Relaxed surfaces of Nb4CrSiV2O20 (Pm)

Miller indices refer to the conventional cell with roughly a = 11.8 Å, b = 5.5 Å, c = 6.9 Å, beta = 90.2°. A slab's termination, or an adsorbate's site, needn't be the most stable one. Unless it was free, the lattice is the bulk crystal's, which may come from another functional.

A (10-1) slab (2 Cr, 8 Nb, 40 O, 2 Si and 4 V atoms), relaxed in r2SCAN+rVV10 with the first 23 atoms held:
56
Lattice="5.502 0 0 0 13.6502 0 0 0 27.9809" pbc="T T F"
O 2.751 7.265 11.955
O 2.751 0.302 12.245
O 1.354 2.701 12.332
O 4.148 2.701 12.332
Nb 2.751 11.937 12.446
O 2.751 9.988 12.494
V 2.751 1.87 12.856
V 2.751 8.447 13.247
O 0 4.918 13.337
O 1.338 12.021 13.766
O 4.163 12.021 13.766
O 1.372 8.268 14.169
O 4.13 8.268 14.169
O 2.751 1.821 14.544
Si 0 11.844 14.644
Cr 0 4.865 14.968
O 0 10.411 15.412
O 1.347 4.065 15.472
O 4.155 4.065 15.472
O 0 6.375 15.589
Nb 0 8.54 15.74
O 0 13.012 15.803
Nb 2.751 2.717 16.341
O 0 8.035 7.174
O 0 12.507 8.551
Cr 0 7.982 8.726
O 1.39 7.215 9.234
O 4.112 7.215 9.234
O 0 9.546 9.363
O 0 2.67 9.796
Nb 0 11.464 9.899
Nb 2.751 6.182 10.441
O 1.394 5.008 10.721
O 4.108 5.008 10.721
O 1.455 11.834 11
O 4.047 11.834 11
Nb 0 3.624 11.193
O 1.417 8.588 16.936
O 4.085 8.588 16.936
O 1.343 1.667 17.01
O 4.159 1.667 17.01
Nb 0 0.293 17.357
O 2.751 6.461 17.685
O 2.751 3.831 17.969
Nb 2.751 8.577 18.379
O 1.333 12.995 18.39
O 4.169 12.995 18.39
V 2.751 5.315 18.826
O 2.751 10.423 18.765
V 2.751 12.203 19.068
Si 0 6.802 19.536
O 1.233 7.935 19.461
O 4.269 7.935 19.461
O 1.189 5.564 19.644
O 4.313 5.564 19.644
O 2.751 12.44 20.621

A (10-1) slab (3 Cr, 12 Nb, 60 O, 3 Si and 6 V atoms), relaxed in r2SCAN+rVV10 with the first 37 atoms held:
84
Lattice="5.502 0 0 0 13.6502 0 0 0 33.928" pbc="T T F"
V 2.751 8.447 13.247
O 0 4.918 13.337
O 1.338 12.021 13.766
O 4.163 12.021 13.766
O 1.372 8.268 14.169
O 4.13 8.268 14.169
O 2.751 1.821 14.544
Si 0 11.844 14.644
Cr 0 4.865 14.968
O 0 10.411 15.412
O 1.347 4.065 15.472
O 4.155 4.065 15.472
O 0 6.375 15.589
Nb 0 8.54 15.74
O 0 13.012 15.803
Nb 2.751 2.717 16.341
O 1.357 1.616 16.889
O 4.145 1.616 16.889
O 1.39 8.428 16.952
O 4.112 8.428 16.952
Nb 0 0.344 17.381
O 2.751 3.789 17.902
O 2.751 10.476 18.192
O 1.354 12.875 18.279
O 4.148 12.875 18.279
O 2.751 6.512 18.441
Nb 2.751 8.461 18.393
V 2.751 12.044 18.803
V 2.751 4.971 19.194
O 0 1.442 19.284
O 1.338 8.545 19.713
O 4.163 8.545 19.713
O 1.372 4.792 20.116
O 4.13 4.792 20.116
O 2.751 11.995 20.491
Si 0 8.368 20.591
Cr 0 1.389 20.915
O 0 8.027 7.136
O 0 12.461 8.543
Cr 0 7.955 8.688
O 1.391 7.187 9.188
O 4.111 7.187 9.188
O 0 9.513 9.344
O 0 2.657 9.792
Nb 0 11.42 9.89
Nb 2.751 6.179 10.414
O 1.393 4.992 10.689
O 4.109 4.992 10.689
O 1.459 11.798 10.986
O 4.043 11.798 10.986
Nb 0 3.642 11.167
O 2.751 7.235 11.917
O 2.751 0.293 12.236
O 1.371 2.698 12.307
O 4.131 2.698 12.307
Nb 2.751 12.009 12.414
O 2.751 9.959 12.542
V 2.751 1.896 12.832
O 1.341 0.574 21.438
O 4.161 0.574 21.438
O 0 6.961 21.371
O 0 2.898 21.574
Nb 0 5.088 21.615
O 0 9.561 21.72
Nb 2.751 12.839 22.278
O 1.414 5.108 22.839
O 4.088 5.108 22.839
O 1.342 11.813 22.951
O 4.16 11.813 22.951
Nb 0 10.431 23.306
O 2.751 2.958 23.576
O 2.751 0.324 23.884
Nb 2.751 5.074 24.261
O 1.333 9.484 24.32
O 4.169 9.484 24.32
V 2.751 1.82 24.726
O 2.751 6.924 24.682
V 2.751 8.684 25.003
Si 0 3.305 25.43
O 1.235 4.43 25.357
O 4.267 4.43 25.357
O 1.189 2.062 25.54
O 4.313 2.062 25.54
O 2.751 8.916 26.556

A (11-1) slab (3 Cr, 12 Nb, 60 O, 3 Si and 6 V atoms), relaxed in r2SCAN+rVV10 with the first 32 atoms held:
84
Lattice="8.8161 0 0 -3.4339 12.5443 0 0 0 27.1451" pbc="T T F"
O 1.941 0.94 11.429
O 1.085 8.846 11.49
O 7.238 2.577 11.557
O 3.713 4.263 11.678
O 3.617 7.951 12.12
Nb -0.588 8.367 12.141
O 2.968 10.641 12.432
O 6.234 7.756 12.581
Si 1.767 1.207 13.007
O 0.042 6.93 13.201
Cr 4.737 7.527 13.227
O 6.417 0.701 13.398
O 0.27 1.657 13.394
O 2.851 2.302 13.529
Nb 7.347 2.495 13.534
O -0.654 9.593 13.536
O 5.539 3.306 13.555
O -0.668 4.272 13.566
O 4.561 5.96 13.649
O 2.001 4.998 13.692
Nb 3.809 3.926 13.751
V 2.777 11.627 13.812
O -1.346 12.343 13.794
V 0.447 5.47 14.078
O 1.224 11.389 14.482
O 4.552 8.477 14.558
Nb -0.668 10.983 14.866
O 3.935 11.184 14.959
O 7.323 2.414 15.467
O -2.348 10.32 15.528
O 3.804 4.05 15.595
O 0.28 5.736 15.716
O 2.972 7.037 6.712
O 1.913 11.986 7.286
O 0.498 6.399 8.22
Nb 2.396 6.86 8.293
O 6.18 9.276 8.343
O 6.639 6.473 8.468
Si 1.662 12.41 8.753
O 3.589 0.479 9.084
O 3.427 5.515 9.187
Cr -0.872 6.019 9.179
O 0.1 1.85 9.255
O 2.627 8.46 9.251
O -2.295 11.846 9.288
O 6.191 0.976 9.361
O -0.912 4.352 9.363
O 2.638 2.907 9.533
Nb 1.847 1.013 9.586
O 5.39 3.513 9.563
V -2.676 10.126 9.664
Nb 7.173 2.508 9.761
O 1.85 11.155 9.87
V 3.823 4.027 10.013
O 4.523 10.048 10.358
O -0.738 6.766 10.624
Nb 2.66 9.728 10.688
O -1.528 9.471 10.804
Nb 4.764 9.679 16.07
O 0.172 9.624 16.242
O -0.577 12.335 16.445
O 2.86 9.284 16.566
Si 7.144 2.797 17.03
O 5.332 8.372 17.253
Cr 1.34 9.038 17.276
O 5.646 3.158 17.434
Nb 3.842 4.05 17.465
O -0.557 3.785 17.593
O 1.119 7.444 17.608
O 2.169 4.783 17.703
O -1.468 6.456 17.731
O 4.696 11.065 17.666
O 7.477 1.325 17.844
O 3.127 2.281 17.931
V 2.937 0.559 17.97
Nb 0.311 5.505 17.973
O 4.687 5.595 18.176
V 5.835 6.96 18.294
O 1.306 9.841 18.62
Nb 4.868 12.494 18.67
O 1.251 0.272 18.818
O 0.683 12.516 18.847
O 0.338 5.52 19.679
O 5.942 7.461 19.788

A (010) slab (2 Cr, 8 Nb, 40 O, 2 Si and 4 V atoms), relaxed in r2SCAN+rVV10 with the first 22 atoms held:
56
Lattice="6.8885 0 0 -0.0003 11.7847 0 0 0 25.8356" pbc="T T F"
O 5.736 0.889 11.531
V 0.276 1.839 11.531
O 6.646 3.512 11.531
Nb 5.839 5.225 11.531
O 4.739 6.906 11.531
V 3.257 7.714 11.531
O 3.521 9.377 11.531
Nb 4.712 11.015 11.531
O 1.162 1.528 12.91
O 4.408 4.5 12.935
O 6.867 5.898 12.925
O 2.386 7.261 12.928
O 5.809 10.276 12.944
O 3.484 11.77 12.892
Nb 2.381 0.501 14.282
O 3.343 2.447 14.282
Cr 3.569 4.063 14.282
O 2.135 4.841 14.282
Nb 1.046 6.749 14.282
O 0.178 8.393 14.282
Si 6.656 9.986 14.282
O 1.154 10.836 14.282
O 0.665 6.238 7.088
O 2.388 0.368 7.295
O 4.788 4.487 7.884
O 2.318 4.937 8.749
Nb 1.048 6.479 8.721
O 0.436 8.37 8.707
O 3.419 2.424 8.825
Cr 3.722 4.054 8.934
Nb 2.497 0.622 8.972
Si 0.326 9.698 9.513
O 1.434 10.775 9.486
O 6.656 5.752 9.941
O 3.967 11.638 9.886
O 1.112 1.609 10.078
O 2.44 7.303 10.112
O 4.295 4.382 10.45
O 5.94 9.947 10.355
O 1.136 1.732 15.474
O 4.375 4.407 15.723
O 6.768 5.952 15.682
O 2.36 7.029 15.662
O 5.975 10.179 15.707
O 3.236 0.024 15.82
O 5.61 0.994 16.625
V 0.185 1.876 16.905
Nb 5.671 5.155 16.863
O 3.694 9.182 16.865
Nb 4.715 11.011 16.9
V 3.188 7.598 17.156
O 6.527 3.648 17.47
O 4.597 6.442 17.674
O 0.992 1.21 18.084
O 2.092 7.578 18.289
O 4.938 10.932 18.583

A (110) slab (3 Cr, 12 Nb, 60 O, 3 Si and 6 V atoms), relaxed in r2SCAN+rVV10 with the first 38 atoms held:
84
Lattice="6.8885 0 0 -0.0003 13.0058 0 0 0 29.7415" pbc="T T F"
O 4.408 1.18 11.78
O 5.809 7.55 11.79
V 0.275 11.181 11.926
O 0.178 5.278 12.206
O 6.867 2.443 12.381
O 3.484 8.926 12.375
O 6.645 12.696 12.634
Si 6.656 6.721 12.88
O 2.386 3.679 12.955
O 1.162 10.316 13.044
O 1.154 7.491 13.24
Nb 5.839 1.243 13.359
Nb 2.381 8.804 13.853
O 4.739 2.766 14.07
O 5.809 6.418 14.216
O 4.408 12.998 14.324
V 3.257 3.499 14.412
O 3.343 10.568 14.676
O 6.867 1.263 14.906
O 3.484 7.75 14.895
O 3.521 5.005 15.115
Cr 3.568 12.032 15.36
O 2.386 2.497 15.486
O 1.162 9.155 15.531
O 2.134 12.737 15.689
Nb 4.712 6.49 15.808
Nb 1.046 1.46 16.496
O 5.736 7.992 16.51
O 5.809 5.223 16.776
O 4.408 11.858 16.765
V 0.275 8.853 16.912
O 0.178 2.95 17.192
O 6.867 0.115 17.366
O 3.484 6.598 17.361
O 6.645 10.369 17.619
O 2.386 1.351 17.94
Si 6.656 4.393 17.866
O 1.162 7.988 18.03
O 6.016 3.502 7.159
O 3.47 11.415 7.333
O 1.078 12.476 8.107
O 1.287 9.461 8.187
O 4.08 5.306 8.409
Nb 2.251 11.254 8.554
Nb 5.31 3.788 8.665
O 1.301 6.814 8.681
Si 0.523 8.233 8.721
O 4.311 2.239 9.232
O 5.945 8.284 9.235
V 2.803 6.025 9.364
O 3.551 9.87 9.791
O 3.29 12.846 9.802
O 6.716 3.857 9.933
O 3.497 7.157 10.279
Cr 3.503 1.294 10.408
O 2.356 4.775 10.409
O 1.23 11.396 10.632
O 2.079 2.04 10.712
Nb 4.671 8.908 10.784
O 5.74 10.34 11.397
Nb 0.986 3.78 11.49
O 1.191 5.123 18.163
Nb 5.871 11.922 18.371
Nb 2.271 6.528 18.797
O 4.7 0.43 19.027
O 5.878 4.091 19.238
O 4.617 10.456 19.297
V 3.195 1.041 19.42
O 3.13 8.31 19.643
O 6.844 11.986 19.924
O 3.397 5.62 20.061
O 3.407 2.511 20.319
O 0.867 6.786 20.304
Cr 4.071 9.383 20.406
O 2.448 12.877 20.384
Nb 4.457 4.136 20.504
O 0.803 9.566 20.604
Nb 1.395 11.333 21.134
V 0.202 8.066 21.241
O 5.258 8.479 21.166
O 3.173 10.286 21.47
O 5.086 4.312 22.07
O 0.639 7.9 22.744
O 0.842 11.694 22.688

A (010) slab (3 Cr, 12 Nb, 60 O, 3 Si and 6 V atoms), relaxed in r2SCAN+rVV10 with the first 34 atoms held:
84
Lattice="6.8885 0 0 -0.0003 11.7847 0 0 0 31.3376" pbc="T T F"
O 1.162 1.528 12.91
O 4.408 4.5 12.935
O 6.867 5.898 12.925
O 2.386 7.261 12.928
O 5.809 10.276 12.944
O 3.484 11.77 12.892
Nb 2.381 0.501 14.282
O 3.343 2.447 14.282
Cr 3.569 4.063 14.282
O 2.135 4.841 14.282
Nb 1.046 6.749 14.282
O 0.178 8.393 14.282
Si 6.656 9.986 14.282
O 1.154 10.836 14.282
O 4.408 4.5 15.629
O 6.867 5.898 15.639
O 2.386 7.261 15.636
O 5.809 10.276 15.621
O 1.162 1.528 15.654
O 3.484 11.77 15.672
O 5.736 0.889 17.033
V 0.276 1.839 17.033
O 6.646 3.512 17.033
Nb 5.839 5.225 17.033
O 4.739 6.906 17.033
V 3.257 7.714 17.033
O 3.521 9.377 17.033
Nb 4.712 11.015 17.033
O 1.162 1.528 18.412
O 4.408 4.5 18.437
O 6.867 5.898 18.427
O 2.386 7.261 18.43
O 5.809 10.276 18.446
O 3.484 11.77 18.394
O 0.38 6.316 7.142
O 2.3 0.435 7.4
O 4.9 4.411 7.864
O 2.384 5.043 8.453
Nb 1.023 6.469 8.701
O 0.617 8.415 8.826
O 3.396 2.506 8.883
Cr 3.737 4.128 8.859
Nb 2.423 0.715 9.072
Si 0.289 9.737 9.584
O 1.282 10.925 9.633
O 6.724 5.707 9.978
O 3.893 11.699 9.964
O 1.073 1.796 10.095
O 2.529 7.178 10.133
O 5.813 9.841 10.313
O 4.212 4.589 10.378
O 5.823 0.771 11.507
Nb 5.78 5.258 11.544
V 3.27 7.702 11.52
O 3.388 9.42 11.514
V 0.218 1.868 11.565
O 4.824 6.995 11.611
Nb 4.64 10.938 11.553
O 6.493 3.483 11.662
O 3.434 2.339 19.57
Cr 3.477 3.933 19.641
O 2.018 4.616 19.611
O 1.205 10.755 19.579
O 0.247 8.337 19.731
Si 6.717 9.928 19.733
Nb 2.294 0.467 19.797
Nb 1.122 6.726 19.791
O 1.18 1.705 20.973
O 4.22 4.312 21.134
O 6.735 5.887 21.104
O 2.4 6.865 21.18
O 6.124 10.177 21.187
O 3.168 11.696 21.33
O 5.582 0.971 21.989
Nb 5.591 5.04 22.205
O 3.855 9.049 22.179
Nb 4.722 10.957 22.279
V 0.137 1.828 22.363
V 3.283 7.53 22.622
O 6.484 3.586 22.88
O 4.63 6.33 23.135
O 0.86 1.14 23.58
O 2.236 7.664 23.789
O 4.854 10.916 23.971
